Relaxed structures from a DFT study of Sn on Hf's site in free-standing monolayer 1T-HfS2

They can include metastable forms and reference structures, such as a clean host or a free molecule. Learned potentials proposed many of the starting structures, and made any amorphous part.

A slab (Hf35S72Sn, charge +2), relaxed in r2SCAN+rVV10:
108
Lattice="21.7999 0 0 -10.8999 18.8793 0 0 0 19" pbc="T T F"
S 1.638 0.301 7.873
S 1.788 7.309 7.945
S 5.458 7.322 7.901
S 9.092 7.337 7.946
S -0.016 10.478 7.919
S 3.637 10.486 7.89
S 7.288 10.491 7.901
S -1.811 13.632 7.947
S 1.818 13.654 7.919
S 5.464 13.676 7.946
S 11.461 17.32 7.874
S 5.417 1.013 7.981
S 9.091 1.043 7.97
S 12.742 1.054 8.022
S 7.241 4.167 7.959
S 10.906 4.184 7.985
S -1.849 7.306 7.99
S 12.729 7.343 7.985
S 16.358 7.318 8.021
S -3.637 10.467 7.965
S 10.911 10.526 7.959
S 14.542 10.486 7.969
S -5.418 13.614 7.978
S 12.73 13.684 7.981
S -7.12 16.697 8.001
S -3.598 16.765 7.978
S 0.018 16.795 7.965
S 3.649 16.827 7.991
S 16.39 1.049 8.112
S 3.506 4.129 8.056
S 14.56 4.18 8.052
S 18.186 4.161 8.112
S 9.075 13.778 8.058
S 0.034 4.108 8.155
S 7.361 16.795 8.158
S 20.039 1.017 8.27
Hf 3.679 6.342 9.333
Hf 1.817 9.45 9.325
Hf 5.452 9.438 9.332
Hf 7.246 12.521 9.334
Hf 3.624 12.58 9.326
Hf 10.911 0.003 9.428
Hf 5.438 3.13 9.403
Hf 9.076 3.144 9.409
Hf 7.283 6.28 9.381
Hf 10.9 6.293 9.4
Hf -0.056 6.364 9.406
Hf 9.102 9.432 9.381
Hf 12.715 9.448 9.408
Hf 16.353 9.429 9.428
Hf -1.824 9.462 9.393
Hf -7.228 12.551 9.396
Hf -3.605 12.57 9.398
Hf 0.015 12.578 9.352
Hf 10.908 12.604 9.403
Hf -1.788 15.717 9.399
Hf 1.794 15.728 9.394
Hf 5.359 15.745 9.407
Hf -3.583 18.864 9.398
Hf 14.513 0.019 9.506
Hf 12.701 3.157 9.455
Hf 16.323 3.162 9.549
Hf 14.517 6.302 9.455
Hf 18.14 6.301 9.505
Hf -8.933 15.697 9.457
Hf -5.362 15.683 9.454
Hf -7.161 18.769 9.456
Hf 18.117 0.025 9.605
Hf 19.937 3.178 9.605
Hf 1.796 3.402 9.749
Hf 8.849 15.62 9.754
Sn 21.755 0.024 9.907
S 3.587 2.013 10.81
S 7.244 2.086 10.835
S 5.437 5.249 10.804
S 9.066 5.248 10.831
S 0.027 8.419 10.824
S 3.643 8.404 10.775
S 7.253 8.399 10.784
S 10.888 8.405 10.831
S -5.438 11.542 10.849
S -1.777 11.526 10.827
S 1.835 11.526 10.778
S 5.442 11.521 10.776
S 9.073 11.546 10.805
S 12.715 11.564 10.834
S 3.622 14.646 10.825
S 0.03 14.655 10.827
S 10.95 14.767 10.81
S 10.873 2.097 10.864
S 14.495 2.101 10.939
S -1.802 5.313 10.947
S 12.689 5.261 10.875
S 16.328 5.276 10.938
S -3.621 8.426 10.874
S 14.521 8.416 10.864
S -3.55 14.636 10.869
S -7.199 14.661 10.886
S -5.395 17.784 10.886
S -1.813 17.817 10.85
S 1.793 17.802 10.875
S 5.398 17.783 10.947
S 18.135 2.116 11.033
S 1.845 5.412 10.981
S 7.132 14.573 10.984
S -8.981 17.772 11.004
S 0.038 2.183 11.126
S 9.027 17.755 11.127

A slab (Hf35S72Sn, charge +2), relaxed in r2SCAN+rVV10:
108
Lattice="21.7999 0 0 -10.8999 18.8793 0 0 0 19" pbc="T T F"
S 1.871 1.082 7.885
S 5.443 1.043 8.036
S 19.83 1.123 8.009
S -0.009 4.233 8.003
S 3.622 4.196 8.036
S 18.106 4.23 8.036
S 12.685 7.327 8.045
S -1.808 7.373 8.008
S 1.836 7.369 8.04
S 16.327 7.354 8.019
S -3.611 10.504 8.008
S 0.037 10.52 8.045
S 14.53 10.467 8.019
S -5.422 13.631 8.008
S 12.714 13.571 8.038
S -1.773 13.656 8.045
S 10.885 16.615 8.011
S -7.242 16.759 8.004
S -3.602 16.789 8.041
S 9.079 1.05 8.078
S 12.702 1.055 8.126
S 16.211 1.145 8.067
S 7.251 4.189 8.068
S 10.872 4.191 8.086
S 14.467 4.228 8.058
S 5.446 7.342 8.078
S 9.064 7.324 8.085
S 10.893 10.419 8.058
S 3.669 10.529 8.098
S 7.262 10.478 8.126
S 9.095 13.472 8.068
S 1.88 13.674 8.114
S 0.051 16.797 8.098
S 5.511 13.764 8.254
S 3.773 16.774 8.253
S 7.612 16.983 8.684
Sn 0.019 0.014 9.152
Hf -1.815 3.274 9.43
Hf 0.013 6.337 9.447
Hf -3.63 6.363 9.431
Hf -5.423 9.458 9.437
Hf -7.207 12.558 9.431
Hf -8.975 15.675 9.432
Hf -5.408 15.726 9.448
Hf 7.251 0.003 9.494
Hf 10.86 0.018 9.543
Hf 5.425 3.135 9.486
Hf 9.047 3.145 9.52
Hf 1.801 3.154 9.45
Hf 16.236 3.333 9.523
Hf 3.626 6.283 9.494
Hf 7.245 6.266 9.52
Hf 10.867 6.277 9.528
Hf 14.496 6.346 9.488
Hf 1.824 9.45 9.498
Hf 5.443 9.4 9.543
Hf 12.741 9.385 9.488
Hf -1.796 9.471 9.452
Hf 11.002 12.398 9.524
Hf -3.599 12.593 9.452
Hf 0.02 12.6 9.499
Hf -1.807 15.738 9.498
Hf -7.271 18.867 9.451
Hf 14.44 0.031 9.633
Hf 17.91 0.423 9.569
Hf 12.656 3.168 9.552
Hf 9.069 9.38 9.552
Hf 7.244 12.494 9.634
Hf 3.642 12.573 9.553
Hf 9.318 15.303 9.572
Hf 1.807 15.751 9.553
Hf 5.407 15.711 9.879
S 8.704 17.615 10.472
S -0.06 2.002 10.79
S -9.197 17.831 10.791
S 3.579 2.069 10.888
S 7.226 2.086 10.938
S 1.784 5.223 10.897
S 5.417 5.219 10.938
S -1.819 5.295 10.893
S 16.347 5.343 10.94
S -3.62 8.42 10.889
S -0.003 8.405 10.908
S 3.611 8.371 10.947
S 14.563 8.411 10.922
S -5.42 11.539 10.889
S -1.806 11.546 10.909
S 12.799 11.489 10.941
S -7.226 14.661 10.894
S -3.625 14.678 10.908
S -5.487 17.817 10.897
S -1.847 17.826 10.948
S 10.863 2.11 10.978
S 14.506 2.183 10.986
S 18.136 2.306 11.01
S 9.061 5.234 10.963
S 12.711 5.277 10.954
S 7.256 8.357 10.978
S 10.923 8.373 10.954
S 1.82 11.543 10.957
S 5.433 11.495 11.019
S 9.141 11.475 10.987
S 11.063 14.557 11.012
S 0.004 14.688 10.957
S 1.769 17.841 11.019
S 7.378 14.584 11.069
S 3.597 14.665 11.115
S 5.418 17.981 11.067

A slab (Hf35S72Sn, charge +2), relaxed in r2SCAN+rVV10:
108
Lattice="21.7999 0 0 -10.8999 18.8793 0 0 0 19" pbc="T T F"
S 19.765 1.264 7.76
S 10.965 16.543 7.975
S 1.907 1.083 8.149
S 16.31 1.111 8.132
S 18.057 4.296 8.059
S 9.076 13.415 8.142
S 12.728 1.063 8.23
S 0.046 4.204 8.19
S 14.442 4.245 8.167
S -1.803 7.379 8.156
S 12.645 7.358 8.248
S 16.297 7.383 8.157
S -3.623 10.507 8.18
S 0.047 10.502 8.221
S 14.502 10.471 8.214
S -5.425 13.64 8.196
S -1.774 13.647 8.211
S 1.87 13.647 8.237
S -7.237 16.782 8.248
S -3.605 16.787 8.224
S 0.044 16.797 8.228
S 3.702 16.807 8.235
S 5.425 1.047 8.319
S 9.09 1.071 8.262
S 3.618 4.173 8.324
S 7.22 4.194 8.35
S 10.845 4.213 8.277
S 1.87 7.337 8.278
S 7.255 10.444 8.345
S 3.676 10.477 8.306
S 10.865 10.455 8.302
S 5.503 13.632 8.283
S 12.715 13.598 8.256
S 7.445 16.891 8.317
S 5.429 7.308 8.366
S 9.032 7.333 8.351
Sn 10.739 18.848 8.582
Hf 19.869 3.328 9.424
Hf 9.122 15.397 9.388
Hf 18.078 0.213 9.528
Hf 16.263 3.251 9.565
Hf -0.017 6.345 9.607
Hf 14.495 6.329 9.632
Hf -3.683 6.39 9.558
Hf -5.454 9.479 9.618
Hf -1.81 9.474 9.613
Hf -7.233 12.586 9.613
Hf -3.604 12.591 9.631
Hf 10.891 0.006 9.674
Hf 14.501 0.03 9.674
Hf 9.073 3.139 9.74
Hf 1.848 3.184 9.686
Hf 12.68 3.167 9.671
Hf 10.872 6.289 9.745
Hf 12.726 9.412 9.706
Hf 1.813 9.457 9.699
Hf 10.989 12.491 9.737
Hf 0.018 12.605 9.659
Hf 3.636 12.6 9.695
Hf -8.977 15.738 9.743
Hf -5.392 15.711 9.658
Hf -1.78 15.74 9.658
Hf 1.85 15.748 9.659
Hf 5.493 15.754 9.663
Hf -3.634 18.869 9.671
Hf 5.455 3.092 9.794
Hf 3.629 6.297 9.809
Hf 7.251 6.263 9.82
Hf 5.437 9.406 9.792
Hf 9.078 9.406 9.807
Hf 7.227 12.495 9.786
Hf -7.269 18.774 9.821
S 20.714 0.082 10.867
S 18.13 2.228 10.948
S -1.871 5.256 10.979
S 16.348 5.289 11.025
S -3.629 8.404 11.041
S 7.386 14.73 11.046
S 10.835 14.738 11.024
S 5.576 17.93 11.037
S -0.361 2.05 11.082
S 10.916 2.089 11.132
S 14.555 2.145 11.064
S 1.704 5.188 11.142
S 12.738 5.25 11.116
S -0.031 8.387 11.084
S 14.562 8.398 11.095
S -5.419 11.536 11.066
S -1.798 11.54 11.075
S 12.77 11.536 11.144
S 1.824 11.559 11.124
S -7.202 14.632 11.105
S -3.591 14.67 11.088
S 0.046 14.698 11.094
S 3.704 14.735 11.108
S -9 17.717 11.128
S -5.388 17.779 11.144
S -1.786 17.82 11.107
S 1.86 17.846 11.106
S 3.536 2.069 11.161
S 7.267 2.052 11.181
S 5.409 5.209 11.231
S 9.09 5.218 11.207
S 3.585 8.385 11.207
S 7.251 8.38 11.24
S 10.928 8.381 11.189
S 5.431 11.548 11.202
S 9.107 11.546 11.184

A slab (Hf35S72Sn, charge +2), relaxed in r2SCAN+rVV10:
108
Lattice="21.7999 0 0 -10.8999 18.8793 0 0 0 19" pbc="T T F"
S 1.833 1.058 8.046
S 19.969 1.057 8.045
S 10.901 16.763 8.046
S 5.453 1.05 8.058
S 9.083 1.049 8.052
S 12.716 1.048 8.051
S 16.347 1.049 8.055
S 0.001 4.197 8.059
S 3.636 4.197 8.057
S 7.266 4.195 8.054
S 10.9 4.196 8.05
S 14.534 4.195 8.051
S 18.165 4.198 8.055
S -1.816 7.343 8.052
S 1.818 7.343 8.053
S 5.45 7.342 8.052
S 9.084 7.342 8.051
S 12.716 7.342 8.05
S 16.35 7.343 8.051
S -3.633 10.489 8.052
S 0 10.488 8.051
S 3.633 10.489 8.052
S 7.267 10.488 8.052
S 10.9 10.489 8.053
S 14.534 10.489 8.052
S -5.449 13.635 8.054
S -1.817 13.635 8.051
S 1.817 13.635 8.051
S 5.45 13.634 8.053
S 9.083 13.632 8.057
S 12.718 13.632 8.057
S -7.264 16.781 8.061
S -3.632 16.782 8.054
S 0 16.781 8.051
S 3.633 16.781 8.052
S 7.266 16.78 8.059
Sn 0 0 9.501
Hf 3.644 0 9.5
Hf 7.269 0 9.494
Hf 10.9 0 9.489
Hf 14.531 0 9.491
Hf 18.157 0 9.498
Hf 5.452 3.148 9.499
Hf 9.084 3.147 9.49
Hf 12.716 3.147 9.488
Hf 16.348 3.148 9.496
Hf -1.821 3.155 9.497
Hf 1.822 3.155 9.499
Hf -3.634 6.295 9.491
Hf 0 6.295 9.489
Hf 3.635 6.295 9.493
Hf 7.268 6.293 9.49
Hf 10.9 6.293 9.489
Hf 14.533 6.293 9.488
Hf -5.45 9.44 9.49
Hf -1.816 9.44 9.49
Hf 1.817 9.44 9.491
Hf 5.45 9.44 9.49
Hf 9.084 9.439 9.489
Hf 12.717 9.439 9.489
Hf -7.265 12.584 9.494
Hf -3.632 12.586 9.491
Hf 0 12.586 9.488
Hf 3.633 12.586 9.491
Hf 7.266 12.584 9.492
Hf 10.9 12.584 9.499
Hf -9.078 15.724 9.5
Hf -5.448 15.732 9.491
Hf -1.816 15.732 9.491
Hf 1.816 15.732 9.49
Hf 5.448 15.732 9.489
Hf 9.079 15.725 9.499
S 3.638 2.101 10.936
S 7.271 2.098 10.932
S 10.901 2.098 10.928
S 14.53 2.098 10.93
S 18.162 2.101 10.934
S 5.453 5.248 10.932
S 9.085 5.245 10.928
S 12.717 5.244 10.927
S 16.348 5.247 10.929
S -1.819 5.252 10.933
S 1.819 5.252 10.934
S -3.633 8.393 10.928
S 0 8.394 10.929
S 3.634 8.393 10.929
S 7.267 8.391 10.928
S 10.9 8.39 10.928
S 14.533 8.39 10.927
S -5.448 11.535 10.93
S -1.815 11.538 10.928
S 1.816 11.538 10.928
S 5.448 11.536 10.929
S 9.082 11.534 10.932
S 12.718 11.533 10.932
S -7.26 14.678 10.935
S -3.63 14.682 10.93
S 0.001 14.683 10.928
S 3.631 14.683 10.929
S 7.261 14.679 10.933
S 10.9 14.678 10.936
S -5.442 17.828 10.935
S -1.814 17.83 10.93
S 1.815 17.83 10.928
S 5.442 17.828 10.933
S 0 2.117 10.954
S -9.067 17.821 10.955
S 9.067 17.821 10.954

A slab (Hf35S72Sn), relaxed in r2SCAN+rVV10:
108
Lattice="21.7999 0 0 -10.8999 18.8793 0 0 0 19" pbc="T T F"
S 1.832 1.058 8.049
S 10.9 16.763 8.049
S 9.085 1.049 8.063
S 12.716 1.049 8.064
S 5.455 1.051 8.063
S 16.344 1.052 8.064
S 19.967 1.059 8.05
S 0 4.201 8.067
S 3.637 4.199 8.064
S 7.268 4.196 8.064
S 10.9 4.196 8.063
S 14.532 4.196 8.065
S 18.163 4.199 8.065
S -1.818 7.343 8.066
S 1.817 7.344 8.064
S 5.45 7.343 8.063
S 9.084 7.342 8.062
S 12.717 7.342 8.063
S 16.35 7.343 8.065
S -3.632 10.488 8.065
S 0 10.488 8.065
S 3.632 10.489 8.064
S 7.266 10.488 8.062
S 10.9 10.488 8.063
S 14.534 10.487 8.063
S -5.449 13.633 8.062
S -1.816 13.635 8.063
S 1.816 13.635 8.064
S 5.449 13.634 8.063
S 9.083 13.63 8.063
S 12.717 13.63 8.063
S -7.262 16.78 8.065
S -3.631 16.782 8.062
S 0 16.782 8.064
S 3.631 16.783 8.064
S 7.263 16.78 8.066
Hf 3.644 0 9.502
Hf 7.269 0 9.499
Hf 10.9 0 9.5
Hf 14.53 0.001 9.503
Hf 18.154 0.001 9.502
Hf 5.452 3.147 9.505
Hf 9.084 3.147 9.499
Hf 12.715 3.147 9.501
Hf 16.347 3.15 9.506
Hf -1.822 3.156 9.504
Hf 1.821 3.158 9.502
Hf -3.635 6.295 9.503
Hf 0 6.296 9.499
Hf 3.635 6.296 9.501
Hf 7.267 6.293 9.498
Hf 10.9 6.293 9.5
Hf 14.532 6.294 9.501
Hf -5.45 9.44 9.501
Hf -1.817 9.441 9.503
Hf 1.816 9.441 9.502
Hf 5.45 9.44 9.5
Hf 9.084 9.438 9.498
Hf 12.717 9.439 9.499
Hf -7.264 12.584 9.5
Hf -3.632 12.586 9.5
Hf 0 12.587 9.5
Hf 3.632 12.586 9.501
Hf 7.266 12.583 9.499
Hf 10.899 12.583 9.505
Hf -9.078 15.721 9.502
Hf -5.448 15.733 9.495
Hf -1.816 15.732 9.5
Hf 1.815 15.732 9.501
Hf 5.446 15.732 9.496
Hf 9.074 15.723 9.504
Sn -10.899 18.877 9.495
S 3.638 2.1 10.937
S 7.269 2.097 10.938
S 10.899 2.098 10.937
S 14.53 2.098 10.94
S 18.162 2.1 10.938
S -1.818 5.249 10.941
S 1.818 5.25 10.94
S 5.452 5.247 10.938
S 9.083 5.245 10.936
S 12.716 5.245 10.937
S 16.348 5.247 10.94
S -3.634 8.392 10.939
S 0 8.393 10.939
S 3.634 8.392 10.938
S 7.267 8.391 10.936
S 10.9 8.391 10.936
S 14.533 8.391 10.937
S -5.449 11.537 10.938
S -1.816 11.539 10.938
S 1.816 11.538 10.938
S 5.449 11.537 10.937
S 9.081 11.535 10.937
S 12.719 11.535 10.937
S -7.261 14.68 10.938
S -3.632 14.684 10.936
S 0 14.684 10.938
S 3.632 14.683 10.937
S 7.262 14.68 10.939
S 10.901 14.679 10.937
S -5.444 17.828 10.938
S -1.816 17.83 10.937
S 1.815 17.83 10.938
S 5.445 17.829 10.94
S 0 2.111 10.95
S -9.069 17.823 10.951
S 9.07 17.824 10.951

A slab (Hf35S72Sn, charge +1, net moment 1 μB), relaxed in r2SCAN+rVV10:
108
Lattice="21.7999 0 0 -10.8999 18.8793 0 0 0 19" pbc="T T F"
S 1.833 1.058 8.046
S 19.967 1.057 8.048
S 10.899 16.762 8.049
S 9.085 1.049 8.065
S 12.715 1.049 8.066
S 5.457 1.051 8.063
S 16.344 1.051 8.064
S 0 4.201 8.063
S 3.638 4.2 8.062
S 7.268 4.197 8.065
S 10.9 4.197 8.065
S 14.531 4.197 8.065
S 18.161 4.2 8.061
S -1.818 7.345 8.063
S 1.818 7.345 8.063
S 5.451 7.344 8.064
S 9.084 7.342 8.065
S 12.715 7.342 8.065
S 16.348 7.344 8.064
S -3.633 10.489 8.066
S 0 10.49 8.066
S 3.633 10.489 8.067
S 7.266 10.488 8.066
S 10.9 10.488 8.067
S 14.533 10.488 8.066
S -5.449 13.633 8.065
S -1.816 13.635 8.067
S 1.817 13.635 8.068
S 5.449 13.633 8.067
S 9.082 13.63 8.067
S 12.717 13.629 8.065
S -7.263 16.778 8.065
S -3.631 16.781 8.065
S 0.001 16.781 8.067
S 3.631 16.781 8.066
S 7.262 16.778 8.067
Sn 0.001 -0.001 9.498
Hf 3.645 -0.001 9.5
Hf 7.269 0.001 9.503
Hf 10.9 0 9.504
Hf 14.53 0 9.503
Hf 18.154 0.002 9.501
Hf 5.451 3.148 9.506
Hf 9.083 3.148 9.502
Hf 12.715 3.147 9.502
Hf 16.345 3.149 9.506
Hf 1.821 3.155 9.499
Hf 19.975 3.156 9.497
Hf -3.634 6.296 9.501
Hf 0 6.295 9.496
Hf 3.634 6.295 9.501
Hf 7.267 6.294 9.502
Hf 10.9 6.294 9.504
Hf 14.532 6.295 9.502
Hf -5.45 9.44 9.503
Hf -1.816 9.441 9.504
Hf 1.817 9.44 9.504
Hf 5.45 9.44 9.504
Hf 9.083 9.439 9.503
Hf 12.716 9.44 9.503
Hf -7.265 12.583 9.504
Hf -3.632 12.586 9.504
Hf 0 12.586 9.504
Hf 3.633 12.585 9.506
Hf 7.266 12.584 9.504
Hf 10.899 12.585 9.509
Hf -9.077 15.722 9.503
Hf -5.447 15.731 9.499
Hf -1.816 15.732 9.505
Hf 1.816 15.732 9.506
Hf 5.447 15.732 9.501
Hf 9.076 15.725 9.506
S 3.636 2.1 10.936
S 7.269 2.098 10.94
S 10.9 2.099 10.94
S 14.531 2.099 10.941
S 18.163 2.101 10.937
S -1.818 5.249 10.938
S 1.818 5.249 10.938
S 5.451 5.247 10.94
S 9.083 5.244 10.94
S 12.716 5.245 10.94
S 16.349 5.246 10.939
S -3.633 8.391 10.94
S 0 8.391 10.939
S 3.634 8.391 10.94
S 7.267 8.39 10.941
S 10.9 8.391 10.941
S 14.533 8.39 10.94
S -5.449 11.536 10.941
S -1.816 11.537 10.942
S 1.816 11.537 10.942
S 5.449 11.536 10.942
S 9.082 11.535 10.943
S 12.718 11.535 10.942
S -7.262 14.68 10.942
S -3.632 14.683 10.941
S 0 14.683 10.943
S 3.632 14.683 10.942
S 7.262 14.68 10.943
S 10.901 14.68 10.941
S -5.445 17.83 10.94
S -1.816 17.831 10.941
S 1.816 17.831 10.942
S 5.445 17.83 10.942
S -0.001 2.114 10.95
S -9.068 17.823 10.953
S 9.069 17.824 10.954

A slab (Hf35S72Sn, charge +2), relaxed in HSE06:
108
Lattice="21.8967 0 0 -10.9484 18.9631 0 0 0 19" pbc="T T F"
S 1.884 1.087 7.884
S 5.464 1.044 8.022
S -0.011 4.239 8.004
S 3.637 4.21 8.022
S 7.284 4.205 8.042
S 14.543 4.238 8.04
S 18.199 4.231 8.036
S -1.813 7.398 7.989
S 1.845 7.398 8.022
S 12.747 7.36 8.015
S 16.407 7.381 7.993
S -3.624 10.55 7.98
S 10.942 10.476 8.041
S 14.595 10.519 7.994
S 0.04 10.566 8.023
S 12.763 13.646 8.038
S -5.449 13.694 7.989
S -1.778 13.715 8.023
S -7.284 16.834 8.006
S -3.62 16.861 8.021
S 9.123 1.05 8.053
S 12.77 1.052 8.113
S 16.305 1.137 8.088
S 19.928 1.096 8.059
S 10.928 4.206 8.058
S 5.471 7.376 8.054
S 9.107 7.361 8.058
S 7.296 10.533 8.114
S 3.687 10.579 8.083
S 9.137 13.554 8.092
S 1.894 13.735 8.106
S 10.911 16.71 8.063
S 0.057 16.866 8.083
S 5.537 13.832 8.268
S 3.799 16.841 8.268
S 7.638 17.051 8.735
Sn 0.052 0.031 9.16
Hf 1.817 3.172 9.448
Hf -1.819 3.287 9.442
Hf -3.644 6.389 9.409
Hf 0.016 6.365 9.429
Hf -5.445 9.498 9.403
Hf -1.802 9.511 9.422
Hf -7.238 12.613 9.41
Hf -3.613 12.647 9.422
Hf -9.012 15.744 9.445
Hf -5.429 15.794 9.43
Hf -7.294 18.951 9.448
Hf 7.288 0.002 9.469
Hf 10.911 0.016 9.518
Hf 5.455 3.149 9.463
Hf 9.091 3.158 9.487
Hf 12.715 3.18 9.527
Hf 16.31 3.345 9.517
Hf 3.646 6.311 9.47
Hf 7.281 6.294 9.488
Hf 10.919 6.304 9.493
Hf 14.563 6.372 9.456
Hf 5.469 9.441 9.519
Hf 9.111 9.421 9.528
Hf 12.8 9.426 9.457
Hf 1.834 9.49 9.474
Hf 11.051 12.452 9.519
Hf 3.658 12.626 9.547
Hf 0.021 12.654 9.476
Hf -1.813 15.806 9.473
Hf 1.815 15.818 9.547
Hf 14.505 0.028 9.633
Hf 17.992 0.419 9.618
Hf 7.276 12.547 9.634
Hf 9.358 15.371 9.624
Hf 5.426 15.774 9.906
S 8.695 17.662 10.523
S -0.043 2.008 10.791
S -9.232 17.923 10.792
S 3.608 2.083 10.875
S 7.266 2.096 10.907
S 10.912 2.12 10.946
S 5.449 5.244 10.907
S -1.824 5.326 10.88
S 1.798 5.254 10.878
S 9.106 5.257 10.925
S 12.769 5.302 10.919
S 16.418 5.373 10.916
S -0.003 8.443 10.88
S 3.629 8.406 10.92
S 7.292 8.389 10.947
S 10.976 8.407 10.919
S 14.631 8.447 10.885
S -3.636 8.458 10.856
S 12.863 11.532 10.917
S -5.442 11.586 10.856
S -1.816 11.594 10.878
S 1.823 11.588 10.936
S -7.247 14.721 10.882
S -3.638 14.739 10.88
S -0.002 14.748 10.935
S -5.499 17.894 10.878
S -1.853 17.903 10.919
S 14.566 2.197 10.972
S 18.216 2.333 11.025
S 5.454 11.533 11.005
S 9.185 11.515 10.974
S 11.129 14.607 11.029
S 1.768 17.92 11.004
S 7.4 14.627 11.09
S 3.597 14.719 11.116
S 5.421 18.059 11.087

A slab (Hf35S72Sn), relaxed in HSE06:
108
Lattice="21.8967 0 0 -10.9484 18.9631 0 0 0 19" pbc="T T F"
S 1.835 1.058 8.057
S 5.478 1.054 8.069
S 9.124 1.052 8.069
S 12.772 1.052 8.067
S 16.419 1.054 8.064
S 20.064 1.057 8.055
S 0.002 4.219 8.066
S 3.653 4.215 8.066
S 7.299 4.213 8.068
S 10.948 4.214 8.065
S 14.596 4.214 8.064
S 18.244 4.216 8.062
S -1.825 7.377 8.065
S 1.826 7.377 8.066
S 5.475 7.376 8.066
S 9.124 7.374 8.064
S 12.772 7.375 8.063
S 16.423 7.376 8.064
S -3.648 10.537 8.068
S 0 10.537 8.069
S 3.649 10.536 8.069
S 7.298 10.535 8.067
S 10.948 10.535 8.067
S 14.599 10.536 8.067
S -5.473 13.694 8.07
S -1.824 13.696 8.071
S 1.824 13.695 8.071
S 5.473 13.694 8.068
S 9.124 13.692 8.068
S 12.774 13.693 8.069
S 10.949 16.845 8.059
S -7.294 16.853 8.073
S -3.647 16.856 8.071
S -0.001 16.855 8.071
S 3.647 16.855 8.068
S 7.295 16.852 8.069
Sn 0.001 -0.002 9.493
Hf 3.659 -0.001 9.505
Hf 7.301 0 9.503
Hf 10.948 0 9.502
Hf 14.596 0.001 9.501
Hf 18.237 0 9.499
Hf -1.829 3.169 9.498
Hf 1.829 3.17 9.5
Hf 5.475 3.161 9.506
Hf 9.124 3.161 9.499
Hf 12.772 3.161 9.497
Hf 16.42 3.162 9.499
Hf -3.65 6.323 9.496
Hf 0 6.323 9.495
Hf 3.651 6.323 9.499
Hf 7.3 6.321 9.498
Hf 10.949 6.321 9.497
Hf 14.597 6.321 9.495
Hf -5.474 9.481 9.499
Hf -1.825 9.482 9.501
Hf 1.824 9.482 9.502
Hf 5.474 9.481 9.5
Hf 9.124 9.48 9.498
Hf 12.773 9.481 9.498
Hf -7.297 12.64 9.502
Hf -3.648 12.642 9.504
Hf 0 12.642 9.503
Hf 3.649 12.641 9.504
Hf 7.298 12.64 9.5
Hf 10.948 12.64 9.506
Hf -9.119 15.793 9.506
Hf -5.473 15.802 9.501
Hf -1.825 15.802 9.506
Hf 1.824 15.802 9.504
Hf 5.471 15.802 9.497
Hf 9.116 15.794 9.505
S -0.001 2.114 10.94
S 3.653 2.11 10.934
S 7.302 2.108 10.935
S 10.949 2.109 10.932
S 14.596 2.108 10.931
S 18.243 2.11 10.929
S -1.826 5.271 10.931
S 1.825 5.272 10.934
S 5.475 5.27 10.933
S 9.125 5.268 10.931
S 12.773 5.268 10.929
S 16.421 5.269 10.929
S -3.65 8.427 10.932
S 0 8.428 10.933
S 3.65 8.428 10.933
S 7.3 8.427 10.932
S 10.949 8.427 10.931
S 14.598 8.426 10.93
S -5.474 11.586 10.935
S -1.824 11.587 10.936
S 1.825 11.588 10.936
S 5.475 11.587 10.934
S 9.122 11.586 10.934
S 12.774 11.585 10.934
S -7.295 14.746 10.938
S -3.648 14.748 10.937
S 0.001 14.748 10.938
S 3.649 14.748 10.935
S 7.295 14.746 10.936
S 10.948 14.743 10.935
S -9.118 17.907 10.945
S -5.47 17.908 10.939
S -1.824 17.91 10.937
S 1.825 17.91 10.935
S 5.471 17.909 10.935
S 9.117 17.907 10.942
